Relaxed crystal structures

NbVMn4 (F-43m), relaxed in r2SCAN:
{"group": "F-43m", "cell": {"a": 6.918}, "sites": [["Nb", "4a", 0, 0, 0], ["V", "4c", 0.25, 0.25, 0.25], ["Mn", "16e", 0.6239, 0.6239, 0.6239]]}

NbVMn4 (F-43m), no spin, relaxed in r2SCAN:
{"group": "F-43m", "cell": {"a": 6.649}, "sites": [["Nb", "4a", 0, 0, 0], ["V", "4c", 0.25, 0.25, 0.25], ["Mn", "16e", 0.6246, 0.6246, 0.6246]]}

NbVMn4 (F-43m), relaxed in PBEsol:
{"group": "F-43m", "cell": {"a": 6.618}, "sites": [["Nb", "4a", 0, 0, 0], ["V", "4c", 0.25, 0.25, 0.25], ["Mn", "16e", 0.6245, 0.6245, 0.6245]]}

Nb2VMn6 (P1), relaxed in r2SCAN:
{"group": "P1", "cell": {"a": 4.958, "b": 4.961, "c": 12.086, "alpha": 89.27, "beta": 89.15, "gamma": 60.19}, "sites": [["Nb", "1a", 0, 0, 0], ["Nb", "1a", 0.0001, 0.0093, 0.7469], ["Nb", "1a", 0.7002, 0.6458, 0.3349], ["Nb", "1a", 0.7072, 0.6435, 0.0821], ["V", "1a", 0.3626, 0.3076, 0.419], ["V", "1a", 0.3675, 0.2975, 0.6631], ["Mn", "1a", 0.021, 0.4967, 0.8684], ["Mn", "1a", 0.0256, 0.9957, 0.3744], ["Mn", "1a", 0.2014, 0.6529, 0.206], ["Mn", "1a", 0.2021, 0.1413, 0.2064], ["Mn", "1a", 0.3554, 0.3206, 0.0403], ["Mn", "1a", 0.3611, 0.818, 0.5442], ["Mn", "1a", 0.504, 0.5024, 0.8742], ["Mn", "1a", 0.5048, 0.9914, 0.8737], ["Mn", "1a", 0.6834, 0.6519, 0.7074], ["Mn", "1a", 0.6848, 0.1475, 0.2149], ["Mn", "1a", 0.8458, 0.3076, 0.54], ["Mn", "1a", 0.9039, 0.7643, 0.5403]]}

NbVMn6 (P4/mmm), relaxed in r2SCAN:
{"group": "P4/mmm", "cell": {"a": 4.371, "c": 6.175}, "sites": [["Nb", "1a", 0, 0, 0], ["V", "1d", 0.5, 0.5, 0.5], ["Mn", "1b", 0, 0, 0.5], ["Mn", "1c", 0.5, 0.5, 0], ["Mn", "4i", 0, 0.5, 0.2563]]}

NbV2Mn6 (I4/mmm), relaxed in r2SCAN:
{"group": "I4/mmm", "cell": {"a": 3.029, "c": 28.4}, "sites": [["Nb", "2a", 0, 0, 0], ["V", "4e", 0, 0, 0.3282], ["Mn", "4e", 0, 0, 0.1201], ["Mn", "4e", 0, 0, 0.2226], ["Mn", "4e", 0, 0, 0.4338]]}

NbV2Mn6 (Fmmm), relaxed in r2SCAN:
{"group": "Fmmm", "cell": {"a": 4.44, "b": 13.337, "c": 8.855}, "sites": [["Nb", "4a", 0, 0, 0], ["V", "8h", 0, 0.3315, 0], ["Mn", "8i", 0, 0, 0.3377], ["Mn", "16m", 0, 0.3316, 0.3369]]}

NbV3Mn6 (P4/mmm), relaxed in r2SCAN:
{"group": "P4/mmm", "cell": {"a": 3.021, "c": 15.586}, "sites": [["Nb", "1a", 0, 0, 0], ["V", "2g", 0, 0, 0.2138], ["V", "1d", 0.5, 0.5, 0.5], ["Mn", "2h", 0.5, 0.5, 0.1206], ["Mn", "2h", 0.5, 0.5, 0.3074], ["Mn", "2g", 0, 0, 0.407]]}

NbVMn4 (P1), relaxed in r2SCAN:
{"group": "P1", "cell": {"a": 4.921, "b": 4.933, "c": 7.987, "alpha": 89.66, "beta": 89.49, "gamma": 60.65}, "sites": [["Nb", "1a", 0, 0, 0], ["Nb", "1a", 0.3334, 0.3346, 0.8611], ["V", "1a", 0.3416, 0.3165, 0.4916], ["V", "1a", 0.9951, 0.9853, 0.3701], ["Mn", "1a", 0.036, 0.4819, 0.1812], ["Mn", "1a", 0.3457, 0.8542, 0.6767], ["Mn", "1a", 0.5116, 0.9983, 0.1795], ["Mn", "1a", 0.5182, 0.4862, 0.1786], ["Mn", "1a", 0.651, 0.6707, 0.4271], ["Mn", "1a", 0.6746, 0.6679, 0.9259], ["Mn", "1a", 0.851, 0.345, 0.6716], ["Mn", "1a", 0.8659, 0.8584, 0.671]]}

NbVMn6 (Pm), relaxed in r2SCAN:
{"group": "Pm", "cell": {"a": 4.792, "b": 4.998, "c": 4.859, "beta": 90.4}, "sites": [["Nb", "1a", 0, 0, 0], ["V", "1b", 0.253, 0.5, 0.7544], ["Mn", "1a", 0.279, 0, 0.4923], ["Mn", "1a", 0.5025, 0, 0.9974], ["Mn", "1b", 0.2679, 0.5, 0.262], ["Mn", "1b", 0.7542, 0.5, 0.0362], ["Mn", "2c", 0.7634, 0.2511, 0.5228]]}

NbVMn6 (Pm-3), no spin, relaxed in r2SCAN:
{"group": "Pm-3", "cell": {"a": 4.577}, "sites": [["Nb", "1a", 0, 0, 0], ["V", "1b", 0.5, 0.5, 0.5], ["Mn", "6f", 0.2743, 0, 0.5]]}

Nb2VMn3 (R-3m), relaxed in r2SCAN:
{"group": "R-3m", "cell": {"a": 5.022, "c": 11.738}, "sites": [["Nb", "6c", 0, 0, 0.3755], ["V", "3a", 0, 0, 0], ["Mn", "9d", 0.5, 0, 0.5]]}

Nb3V2Mn7 (R3m), relaxed in r2SCAN:
{"group": "R3m", "cell": {"a": 4.991, "c": 23.225}, "sites": [["V", "3a", 0, 0, 0], ["Mn", "3a", 0, 0, 0.4973], ["V", "3a", 0, 0, 0.3114], ["Nb", "3a", 0, 0, 0.1883], ["Nb", "3a", 0, 0, 0.6887], ["Nb", "3a", 0, 0, 0.8154], ["Mn", "9b", 0.4982, 0.5018, 0.2514], ["Mn", "9b", 0.4996, 0.5004, 0.749]]}

Nb4V3Mn11 (P-3m1), relaxed in r2SCAN:
{"group": "P-3m1", "cell": {"a": 4.955, "c": 11.808}, "sites": [["V", "1a", 0, 0, 0], ["Nb", "2d", "1/3", "2/3", 0.044], ["V", "2d", "1/3", "2/3", 0.2894], ["Nb", "2c", 0, 0, 0.371], ["Mn", "2d", "1/3", "2/3", 0.6705], ["Mn", "3f", 0.5, 0, 0.5], ["Mn", "6i", 0.8341, 0.1659, 0.1664]]}

Nb4V3Mn11 (P4/mmm), relaxed in r2SCAN:
{"group": "P4/mmm", "cell": {"a": 2.943, "c": 31.027}, "sites": [["V", "1a", 0, 0, 0], ["Mn", "2h", 0.5, 0.5, 0.0474], ["Nb", "2g", 0, 0, 0.1091], ["Mn", "2h", 0.5, 0.5, 0.1725], ["Mn", "2g", 0, 0, 0.2244], ["V", "2h", 0.5, 0.5, 0.2734], ["Mn", "2g", 0, 0, 0.3224], ["Mn", "2h", 0.5, 0.5, 0.3744], ["Nb", "2g", 0, 0, 0.4375], ["Mn", "1d", 0.5, 0.5, 0.5]]}

Nb4V3Mn11 (P-3m1), relaxed in r2SCAN:
{"group": "P-3m1", "cell": {"a": 5.011, "c": 11.616}, "sites": [["V", "1a", 0, 0, 0], ["Nb", "2d", "1/3", "2/3", 0.0491], ["Mn", "2d", "1/3", "2/3", 0.2923], ["Nb", "2c", 0, 0, 0.3728], ["V", "2d", "1/3", "2/3", 0.6677], ["Mn", "3f", 0.5, 0, 0.5], ["Mn", "6i", 0.8327, 0.1673, 0.1645]]}

Nb4V3Mn11 (P-3m1), relaxed in PBEsol:
{"group": "P-3m1", "cell": {"a": 4.741, "c": 11.521}, "sites": [["V", "1a", 0, 0, 0], ["Nb", "2d", "1/3", "2/3", 0.0485], ["V", "2d", "1/3", "2/3", 0.2958], ["Nb", "2c", 0, 0, 0.3744], ["Mn", "2d", "1/3", "2/3", 0.6684], ["Mn", "3f", 0.5, 0, 0.5], ["Mn", "6i", 0.8327, 0.1673, 0.1711]]}

Nb4V3Mn11 (P4/mmm), relaxed in PBEsol:
{"group": "P4/mmm", "cell": {"a": 2.893, "c": 26.691}, "sites": [["V", "1a", 0, 0, 0], ["Mn", "2h", 0.5, 0.5, 0.052], ["Nb", "2g", 0, 0, 0.1119], ["Mn", "2h", 0.5, 0.5, 0.1763], ["Mn", "2g", 0, 0, 0.226], ["V", "2h", 0.5, 0.5, 0.2775], ["Mn", "2g", 0, 0, 0.3288], ["Mn", "2h", 0.5, 0.5, 0.379], ["Nb", "2g", 0, 0, 0.4413], ["Mn", "1d", 0.5, 0.5, 0.5]]}

Nb3V2Mn7 (P4/mmm), relaxed in r2SCAN:
{"group": "P4/mmm", "cell": {"a": 2.948, "c": 20.622}, "sites": [["Nb", "1a", 0, 0, 0], ["Mn", "2h", 0.5, 0.5, 0.0927], ["V", "2g", 0, 0, 0.1637], ["Mn", "2h", 0.5, 0.5, 0.2366], ["Mn", "2g", 0, 0, 0.3122], ["Nb", "2h", 0.5, 0.5, 0.4062], ["Mn", "1b", 0, 0, 0.5]]}
